Hexagonal KY3S3TeSe from first principles

KY3S3TeSe was modelled from LiY3S3Se2 (P-62m; itself a randomly generated crystal) by replacing 50% of the Se by Te in an ordered pattern, then replacing Li by K.

We optimised the atoms and lattice with plane-wave PBEsol in VASP, keeping the symmetry. We then ran the hybrid HSE06@PBE (GPAW) on the result. For comparison we relaxed it with the machine-learned potential SevenNet-0.

Computing times, on virtual CPUs of a shared server
Method | k-points | One run
PBEsol (VASP) | 3×3×6 | not given
HSE06@PBE (GPAW) | 2×2×3 | 74 s on 2 CPUs
SevenNet-0 | n/a | under 1 s on 1 CPU
One run is the wall time to compute the 9-atom cell from scratch, at fixed geometry with those k-points, plus any analysis of its bands, orbitals and charges, which differs between methods.

A machine-learned potential finds that this structure, once disturbed, distorts and gains at least 305 meV per atom. Spin-orbit coupling is left out of the properties listed below, though the crystal holds Te. The formation energy's elemental references include the S8 molecule.

The crystal is hexagonal (P-6). Its primitive cell in JSON:
{"lattice_angstrom": [[9.7498, 0.0, 0.0], [-4.8749, 8.4436, 0.0], [0.0, 0.0, 4.2825]], "species": ["K", "S", "S", "S", "Te", "Se", "Y", "Y", "Y"], "fractional": [[0.0, 0.0, 0.5], [0.0226, 0.3047, 0.5], [0.6953, 0.7179, 0.5], [0.2821, 0.9774, 0.5], [0.6667, 0.3333, 0.0], [0.3333, 0.6667, 0.0], [0.0157, 0.4405, 0.0], [0.5595, 0.5752, 0.0], [0.4248, 0.9843, 0.0]]}

Property | PBEsol | HSE06@PBE | SevenNet-0
Band gap (eV) | 1.06 | 1.83 | n/a
Formation energy (eV/atom) | −1.322 | n/a | −1.372
Volume per atom (Å³) | 39.17 | n/a | 41.92
Harmonic-mean electron mass (m_e) | 0.527 | n/a | n/a

In PBEsol the gap is direct; the valence edge is mainly Te p; the conduction edge is mainly Y d and Y s.

At 0 K, SevenNet-0 finds it unstable against strain.